Relaxed structures: amorphous Bi68Ga22Pb10 oxide

A learned potential made each cell by melting and quenching, and DFT then relaxed it at 0 K.

A cell of the glass, with its volume free (Bi27Ga9O58Pb4), relaxed in r2SCAN+rVV10:
98
Lattice="11.9521 0 0 0 11.9521 0 0 0 11.9521" pbc="T T T"
O 1.013 11.366 0.143
O 2.516 8.605 0.268
Bi 9.596 6.75 0.415
Bi 3.181 3.751 0.547
O 10.327 10.509 0.726
Pb 11.203 0.696 0.826
O 2.19 1.977 0.829
O 11.646 7.782 0.818
Ga 8.576 9.937 1.107
Pb 7.085 3.324 1.264
Bi 1.62 7.038 1.299
O 9.452 3.862 1.35
Bi 5.511 7.438 1.378
Bi 2.995 10.595 1.42
O 4.685 0.154 1.55
O 8.943 8.274 1.835
O 7.721 11.421 1.813
O 6.337 5.415 1.956
O 4.393 9.228 2.327
O 4.206 3.291 2.61
O 3.998 6.331 2.662
Ga 4.507 1.44 2.8
Bi 10.52 3.183 3.002
O 1.455 8.104 3.095
O 6.473 8.085 3.228
Ga 5.112 4.836 3.341
Bi 11.183 8.783 3.34
O 10.672 6.59 3.402
O 9.439 1.436 3.483
O 6.282 1.599 3.547
Bi 8.291 6.912 3.718
Bi 7.776 0.054 3.783
Ga 5.268 9.331 3.94
O 3.201 0.825 3.951
O 1.186 5.011 4.15
O 9.046 9.014 4.365
O 6.492 4.33 4.527
O 9.548 4.288 4.538
Bi 2.905 6.905 4.536
O 5.592 11.007 4.666
Bi 2.469 3.451 5.03
O 3.948 4.947 4.963
O 0.051 10.409 4.968
Ga 6.323 2.631 5.144
Bi 11.437 5.743 5.235
O 4.367 8.463 5.295
O 11.509 7.941 5.409
Bi 11.018 0.31 5.458
Bi 3.962 0.013 5.718
O 8.125 7.035 5.911
O 4.925 1.873 6.111
O 7.855 2.139 6.098
Ga 9.302 3.292 6.135
O 11.009 2.618 6.275
Bi 1.148 9.005 6.353
O 9.257 11.345 6.415
Bi 9.15 8.942 6.471
O 1.608 6.736 6.752
Pb 6.825 5.463 6.946
O 7.103 9.683 7.038
O 2.075 3.757 7.093
Bi 7.328 11.923 7.237
O 0.122 0.308 7.328
O 8.93 4.583 7.409
Bi 5.345 8.47 7.422
O 4.051 10.045 7.842
O 11.802 9.206 7.954
Bi 11.91 2.428 8.302
Bi 1.916 5.378 8.408
Bi 9.998 6.174 8.402
O 11.814 4.796 8.64
Ga 0.088 10.925 8.589
O 7.773 6.68 8.726
O 9.84 2.095 8.918
O 7.833 11.765 9.23
O 1.73 10.981 9.398
O 5.686 5.081 9.533
Bi 5.004 3.135 9.715
O 5.407 8.584 9.687
Ga 9.442 0.481 9.833
O 10.622 11.023 9.76
Bi 3.28 9.391 9.895
O 3.001 3.692 10.133
Bi 7.576 8.708 10.079
Ga 7.388 5.494 10.233
O 9.498 5.463 10.273
O 0.06 1.592 10.617
Bi 2.039 0.856 10.834
O 9.771 8.267 10.878
Bi 9.814 3.272 11.016
O 7.686 3.751 10.973
Bi 11.572 9.491 11.248
O 3.941 10.795 11.353
O 9.222 1.181 11.53
O 7.418 6.935 11.465
O 5.041 2.948 11.828
Pb 6.168 11.853 11.828
O 7.109 9.702 11.944

A cell of the glass, with its volume free (Bi27Ga9O58Pb4), relaxed in r2SCAN+rVV10:
98
Lattice="12.0083 0 0 0 12.0083 0 0 0 12.0083" pbc="T T T"
Bi 10.139 9.351 0.008
Bi 3.699 9.638 0.252
Bi 0.613 0.256 0.374
Ga 8.704 0.428 0.548
Bi 1.102 5.837 0.535
Bi 4.079 1.017 0.77
Bi 5.163 5.503 0.807
O 2.572 11.508 0.924
Bi 8.098 3.74 1.296
O 0.342 4.094 1.324
O 3.161 5.889 1.313
O 7.55 11.378 1.474
O 8.792 1.85 1.762
O 5.489 3.821 2.134
Pb 6.901 8.791 2.086
O 10.535 8.894 2.097
O 0.527 6.934 2.209
Bi 10.245 6.681 2.34
O 0.124 11.513 2.321
O 4.525 9.405 2.38
O 5.555 6.692 2.515
O 2.077 1.949 2.591
Bi 0.772 9.448 2.683
O 4.483 0.393 2.934
Ga 0.802 3.253 2.875
O 8.856 4.32 3.191
O 11.178 2.316 3.333
Bi 7.511 0.306 3.38
Bi 3.65 7.203 3.362
O 8.47 7.46 3.449
O 9.568 11.716 3.512
Ga 11.228 0.47 3.612
Ga 3.239 1.425 3.882
O 2.379 10.221 4.135
O 7.089 10.31 4.089
Bi 4.586 10.527 4.213
Ga 9.716 3.069 4.27
Bi 5.703 4.224 4.264
O 1.221 4.319 4.304
O 10.775 6.586 4.399
Bi 9.527 9.59 4.433
O 4.104 5.524 4.608
O 11.835 9.738 4.568
O 4.307 2.684 4.782
O 4.849 8.288 4.826
Ga 11.917 5.317 5.06
O 0.112 0.517 5.215
O 8.646 1.855 5.209
Pb 8.694 6.346 5.362
O 3.008 0.548 5.54
O 10.598 4.044 5.591
Bi 1.34 10.91 5.838
O 9.366 11.001 6.219
O 9.249 8.273 6.354
Pb 0.069 2.583 6.64
O 0.751 5.97 6.554
Ga 9.06 0.793 6.653
Bi 3.072 4.866 6.653
Bi 4.55 1.661 6.78
O 5.269 4.067 6.839
Bi 5.194 8.364 6.883
O 3.6 9.735 7.021
O 3.047 2.79 7.619
O 4.025 6.74 7.573
O 10.412 1.499 7.67
Bi 8.636 9.777 7.794
Bi 6.572 5.12 8.18
O 8.166 0.076 8.256
O 3.557 0.352 8.566
O 7.602 3.381 8.62
O 11.419 4.016 8.573
Bi 0.136 5.955 8.557
Ga 3.839 10.541 8.685
O 2.082 5.161 8.894
O 5.597 10.021 8.953
O 10.338 10.204 9.066
Bi 1.979 1.645 9.302
O 9.219 5.735 9.362
Bi 10.08 0.314 9.623
Bi 9.482 3.618 9.626
Bi 0.678 9.733 9.723
O 0.582 11.836 9.702
Pb 3.557 6.561 9.789
O 5.344 5.269 9.891
O 2.814 9.796 10.016
Bi 6.515 11.904 10.019
Bi 6.834 8.341 10.339
O 7.732 10.261 10.665
O 8.126 1.12 10.948
Ga 9.524 6.333 11.088
O 2.671 1.767 11.233
O 11.06 7.324 11.421
O 4.957 11.289 11.721
O 9.51 4.608 11.84
O 8.279 7.53 11.783
O 5.406 8.233 11.822
O 0.356 10.009 11.819
O 10.314 11.728 11.997

A cell of the glass, with its volume free (Bi29Ga9O61Pb4), relaxed in r2SCAN+rVV10:
103
Lattice="12.3505 0 0 0 12.3505 0 0 0 12.3505" pbc="T T T"
O 0.282 4.646 0.233
O 4.961 6.601 0.398
Pb 11.368 9.189 0.505
O 3.286 0.849 0.607
O 7.824 3.317 0.692
Pb 2.353 3.667 0.701
O 0.749 7.603 0.838
O 10.512 6.565 0.89
Pb 4.908 11.561 0.977
O 6.671 0.762 1.166
Bi 2.908 7.174 1.24
O 7.743 6.318 1.314
Bi 1.26 0.386 1.561
O 9.436 8.983 1.796
Bi 12.209 5.854 1.94
Ga 9.175 7.195 2.044
O 12.007 10.664 1.97
O 6.402 8.999 2.062
O 2.491 5.368 2.173
O 1.318 2.503 2.273
O 5.634 3.131 2.292
Bi 8.011 10.483 2.575
O 11.552 0.898 2.691
Bi 7.557 2.224 2.774
O 10.865 4.09 2.804
Bi 6.049 5.439 2.859
Ga 11.259 11.519 3.41
O 7.757 4.333 3.668
O 9.594 6.554 3.732
Bi 12.013 2.591 3.812
O 6.031 11.004 3.845
Bi 5.228 8.947 3.924
O 9.462 11.668 3.872
Bi 4.232 2.709 4.045
Ga 9.536 4.601 4.087
O 6.409 7.186 4.229
O 6.111 1.672 4.512
O 8.279 9.377 4.504
O 4.972 4.579 4.603
O 9.897 2.798 4.853
O 12.112 11.136 5.002
Ga 6.027 12.283 5.205
Bi 8.358 7.401 5.421
O 9.883 5.202 5.924
Bi 9.17 10.86 5.921
O 4.34 0.053 6.006
Bi 11.693 6.288 6.04
O 5.384 9.1 6.137
O 3.833 2.89 6.275
O 10.43 8.022 6.258
Bi 0.617 0.075 6.425
O 7.37 11.855 6.354
O 12.323 3.914 6.655
O 11.042 0.905 6.839
Bi 10.258 3.131 6.915
Bi 5.825 3.75 6.923
O 8.323 9.086 7.304
Bi 3.916 10.533 7.321
Ga 3.858 1.332 7.37
Ga 6.553 8.917 7.604
Bi 1.77 3.812 7.885
O 6.479 7.022 7.917
O 2.087 1.724 8.012
Bi 4.187 6.823 7.98
Bi 1.117 8.312 8.009
O 0.789 11.018 8.005
O 5.524 1.95 8.114
O 11.757 6.675 8.115
O 8.752 1.484 8.315
O 7.725 4.232 8.35
O 4.619 4.777 8.418
Ga 10.232 0.45 8.512
Bi 10.107 8.355 8.496
O 5.624 10.144 8.567
O 4.036 12.259 8.69
O 3.081 9.021 8.769
O 2.021 6.487 8.856
O 10.323 11.029 8.933
Ga 7.526 5.944 9.069
Bi 6.291 0.201 9.234
Ga 8.333 2.866 9.485
O 9.028 6.857 9.489
O 11.608 1.094 9.598
O 0.278 8.838 9.825
O 0.801 3.908 9.916
O 4.677 7.22 10.001
Bi 12.303 11.124 9.992
O 9.753 3.542 10.427
O 7.19 1.886 10.517
Bi 0.641 6.029 10.671
Bi 2.965 0.7 10.761
O 6.938 5.449 10.807
Bi 3.164 9.054 10.91
O 2.291 11.056 10.913
Bi 4.685 5.376 11.01
O 5.125 0.346 11.135
Bi 11.696 2.603 11.099
O 2.56 6.144 11.67
O 4.927 9.742 11.766
O 0.671 0.922 11.988
Bi 8.727 5.012 12.092
Bi 5.987 2.298 12.25
Pb 6.579 8.186 12.262

A cell of the glass, with its volume free (Bi27Ga9O58Pb4), relaxed in r2SCAN+rVV10:
98
Lattice="11.8852 0 0 0 11.8852 0 0 0 11.8852" pbc="T T T"
Pb 3.523 9.525 0.095
O 9.987 4.371 0.169
O 3.23 2.101 0.417
O 10.798 7.019 0.455
Pb 0.945 1.035 0.565
O 9.157 1.674 0.596
O 4.599 11.168 1.338
Bi 2.644 4.103 1.426
O 6.615 8.278 1.525
Bi 9.327 8.294 1.605
Ga 4.067 1.086 1.795
O 1.208 6.201 1.802
O 8.575 6.307 1.995
O 0.327 9.366 1.982
Bi 6.646 11.17 2.064
O 11.325 0.288 2.218
O 2.428 0.251 2.35
O 1.012 2.843 2.288
O 5.829 1.268 2.453
Bi 10.006 1.904 2.634
Bi 10.402 5.293 2.607
Ga 0.721 7.706 2.745
Bi 6.467 6.652 2.853
O 3.631 2.616 3.069
O 8.506 0.539 3.196
O 10.873 7.27 3.291
Ga 11.637 10.655 3.26
Bi 3.6 9.857 3.423
O 4.53 7.765 3.651
Bi 1.906 1.526 3.913
O 5.645 10.433 3.929
O 10.022 10.145 4.063
O 7.57 7.787 4.194
O 1.84 7.999 4.201
Bi 5.678 2.519 4.336
O 1.074 11.017 4.486
O 9.799 4.821 4.711
O 10.502 1.499 4.919
Bi 3.355 6.452 4.9
Bi 8.898 0.09 5.227
O 4.117 1.267 5.185
Bi 9.671 8.349 5.322
O 6.997 1.281 5.534
O 3.489 10.121 5.533
O 5.433 6.377 5.701
Bi 6.122 8.672 5.657
Bi 11.633 3.224 5.997
Bi 1.513 9.464 6.065
O 8.076 9.346 6.401
Pb 5.235 11.62 6.363
O 4.983 3.612 6.519
Ga 9.25 5.091 6.453
O 2.909 7.479 6.69
O 10.857 9.445 6.868
Bi 3.182 2.564 7.076
O 7.544 4.841 7.135
Ga 5.72 5.21 7.102
O 9.918 3.465 7.189
O 9.984 6.584 7.266
O 0.676 4.767 7.431
O 0.559 1.887 7.551
O 5.359 9.071 7.93
O 3.926 0.802 7.981
Bi 0.062 6.812 8.088
Bi 7.75 2.879 8.246
O 2.274 9.806 8.211
Bi 10.567 1.004 8.448
O 5.069 6.063 8.632
Bi 3.784 7.951 8.638
Bi 9.653 9.573 8.557
O 3.063 3.111 9.204
Bi 2.229 11.594 9.242
O 6.048 3.627 9.297
O 11.127 11.027 9.341
Bi 0.822 3.717 9.514
O 10.866 8.198 9.539
Bi 6.019 10.627 9.656
O 8.703 1.196 9.792
O 8.792 3.925 9.753
O 11.637 5.697 9.944
O 11.169 2.116 10.195
Ga 5.662 5.224 10.213
O 4.035 11.024 10.274
Bi 4.591 2.412 10.513
Bi 9.417 5.957 10.712
O 5.511 8.808 10.657
Ga 9.561 2.807 11.053
O 6.913 6.16 11.129
O 1.431 7.783 11.152
O 1.622 10.702 11.25
O 4.551 4.338 11.405
O 8.593 8.432 11.424
Bi 11.849 9.272 11.358
O 6.872 11.308 11.541
Pb 9.06 11.592 11.458
O 1.372 4.501 11.606
Ga 6.829 7.939 11.58
Ga 0.639 6.225 11.822

A cell of the glass, with its volume free (Bi27Ga9O58Pb4), relaxed in r2SCAN+rVV10:
98
Lattice="12.0909 0 0 0 12.0909 0 0 0 12.0909" pbc="T T T"
O 3.71 6.617 0.287
Bi 1.554 9.073 0.304
O 2.01 4.445 0.53
Bi 9.481 9.224 0.663
Bi 0.9 2.657 0.882
Bi 5.778 7.686 0.865
O 0.945 7.158 1.065
O 6.576 5.736 1.2
Bi 3.308 11.78 1.446
O 7.663 8.401 1.794
O 2.528 1.508 1.986
O 11.35 5.044 2.025
O 4.37 4.107 2.088
Bi 3.099 5.757 2.228
O 10.446 7.97 2.279
O 1.715 9.896 2.287
O 9.909 2.401 2.444
Bi 6.447 4.004 2.426
Ga 11.877 6.799 2.458
O 4.737 7.283 2.841
Ga 10.182 4.098 3.069
O 8.536 5.023 3.127
Bi 8.419 1.242 3.417
Pb 8.641 7.429 3.457
Pb 5.325 10.358 3.797
Bi 2.102 8.545 4.033
O 0.566 6.966 4.092
O 6.112 4.846 4.513
O 3.743 11.926 4.607
O 6.513 0.071 4.708
O 4.566 2.432 4.74
O 9.844 0.481 4.773
Bi 2.38 1.663 4.765
Bi 11.646 10.981 4.795
O 10.456 4.078 4.923
O 6.835 8.782 4.989
O 8.183 2.603 5.078
O 3.3 5.363 5.112
Bi 5.201 7.322 5.097
O 4.032 9.16 5.285
Bi 8.251 4.804 5.397
Ga 4.662 4.12 5.456
O 1.047 9.544 5.583
Ga 5.006 0.835 5.714
O 0.856 0.187 5.906
Bi 10.116 2.213 6.224
O 1.702 3.256 6.315
Bi 1.485 5.33 6.285
O 10.518 10.295 6.419
Bi 7.703 11.385 6.428
O 3.34 1.234 6.719
O 6.71 6.522 6.844
Bi 8.146 8.058 6.854
Bi 2.423 11.125 7.071
O 5.963 0.314 7.302
O 4.894 3.879 7.302
O 8.696 0.953 7.418
O 8.906 3.871 7.408
Bi 11.59 9.019 7.755
O 7.248 9.544 7.968
O 2.423 5.269 8.178
Bi 3.119 2.993 8.255
O 1.003 10.229 8.445
Bi 7.237 2.232 8.618
Pb 5.376 5.816 8.702
Ga 8.904 5.06 8.85
O 8.728 6.95 8.781
O 2.831 0.085 9.122
O 10.448 9.86 9.341
Bi 11.235 2.681 9.567
O 7.242 4.57 9.587
O 10.592 4.876 9.561
O 4.84 2.021 9.662
Bi 8.441 11.015 9.661
O 9.197 2.291 9.811
Bi 4.995 11.995 9.851
O 11.995 0.441 10.112
O 7.087 0.69 10.231
O 3.982 4.469 10.328
Ga 8.125 7.715 10.359
Ga 1.707 0.425 10.51
Ga 11.245 10.959 10.659
Bi 2.412 5.708 10.936
O 7.77 9.427 10.946
O 6.639 6.764 10.95
O 1.894 2.171 11.128
O 9.621 11.549 11.386
Ga 7.149 4.999 11.533
O 11.273 3.138 11.596
O 9.527 7.431 11.568
Bi 4.347 2.771 11.762
Bi 10.723 5.456 11.756
O 4.584 0.413 11.918
O 11.693 9.684 11.938
Pb 8.656 1.981 11.971
O 8.888 4.533 12.015
O 1.878 11.414 11.997
O 6.479 3.307 12.071

A cell of the glass, with its volume free (Bi29Ga9O61Pb4), relaxed in r2SCAN+rVV10:
103
Lattice="12.1764 0 0 0 12.1764 0 0 0 12.1764" pbc="T T T"
Pb 8.059 0.297 0.179
Ga 12.128 8.611 0.164
O 6.668 5.935 0.297
O 9.916 6.221 0.425
O 3.699 6.876 0.671
O 10.526 9.203 0.82
O 10.201 1.247 0.871
Bi 2.365 2.5 0.896
O 7.969 8.45 0.966
Ga 8.229 6.523 1.051
Bi 6.173 9.605 1.052
O 1.145 7.671 1.205
O 1.083 4.65 1.291
O 0.497 11.44 1.442
Pb 5.072 5.387 1.744
O 7.277 11.151 1.981
Bi 3.103 8.298 2.161
O 9.465 3.613 2.372
O 5.354 7.628 2.639
Bi 0.49 5.918 2.826
O 7.994 6.358 2.914
Bi 10.007 8.931 2.931
Bi 9.746 1.582 2.991
O 10.191 11.031 3.232
O 11.848 1.39 3.283
O 2.553 6.555 3.327
Bi 0.136 11.355 3.472
Ga 6.818 7.565 3.729
O 12.036 8.976 3.654
Bi 9.569 4.972 4.029
O 7.75 9.199 4.175
O 5.228 10.701 4.167
Bi 7.209 11.29 4.222
O 0.794 4.457 4.455
O 10.313 2.925 4.822
O 5.284 4.343 4.916
O 3.013 8.855 4.903
Ga 2.639 7.102 5.128
Bi 0.044 2.092 5.418
O 8.051 4.343 5.376
O 6.578 7.159 5.489
O 9.907 7.863 5.613
O 11.087 0.22 5.717
Bi 3.431 3.852 5.74
O 0.873 6.97 5.73
Pb 12.003 8.959 5.954
Ga 0.354 5.216 6.113
Bi 4.545 9.864 6.063
O 10.724 5.089 6.34
O 3.442 5.921 6.306
Bi 8.861 2.439 6.506
Bi 6.458 5.259 6.497
Bi 8.105 8.633 6.54
O 3.451 11.698 6.463
O 6.807 11.268 6.57
Ga 10.056 6.573 7.081
Bi 5.146 1.067 7.193
O 10.945 2.377 7.402
O 4.447 3.193 7.498
O 1.228 4.331 7.457
O 8.331 6.749 7.628
O 9.721 10.08 7.601
O 1.026 1.063 7.68
Bi 11.008 12.17 7.808
Ga 2.33 11.996 7.943
O 4.318 7.92 8.044
O 8.983 0.708 8.137
O 8.224 3.645 8.114
O 11.326 7.427 8.102
Bi 2.537 6.781 8.357
Bi 7.611 11.195 8.564
O 1.649 10.489 8.691
O 3.737 0.713 8.867
O 6.412 0.854 8.914
Bi 0.23 2.995 8.995
O 5.296 10.466 8.98
Bi 11.044 9.161 9.308
O 3.488 5.538 9.76
Bi 8.307 2.483 9.885
Bi 3.807 3.3 9.943
Bi 4.86 8.642 9.977
O 2.671 8.12 10.225
O 10.536 2.267 10.295
Pb 6.742 5.462 10.274
O 9.246 8.502 10.267
O 5.848 3.445 10.37
Ga 2.069 9.881 10.362
O 11.88 4.706 10.507
Bi 10.214 6.169 10.451
Bi 4.846 12.131 10.597
O 11.871 7.568 10.827
O 8.634 4.347 10.897
O 3.678 10.364 11.173
O 0.554 10.065 11.347
O 9.658 11.229 11.434
O 7.166 10.345 11.489
O 3.485 1.47 11.554
Bi 2.037 5.968 11.713
Ga 8.976 9.489 11.803
O 0.645 2.222 11.907
Bi 11.706 12.162 11.893
O 3.284 4.13 12.032
Bi 10.962 3.414 12.161
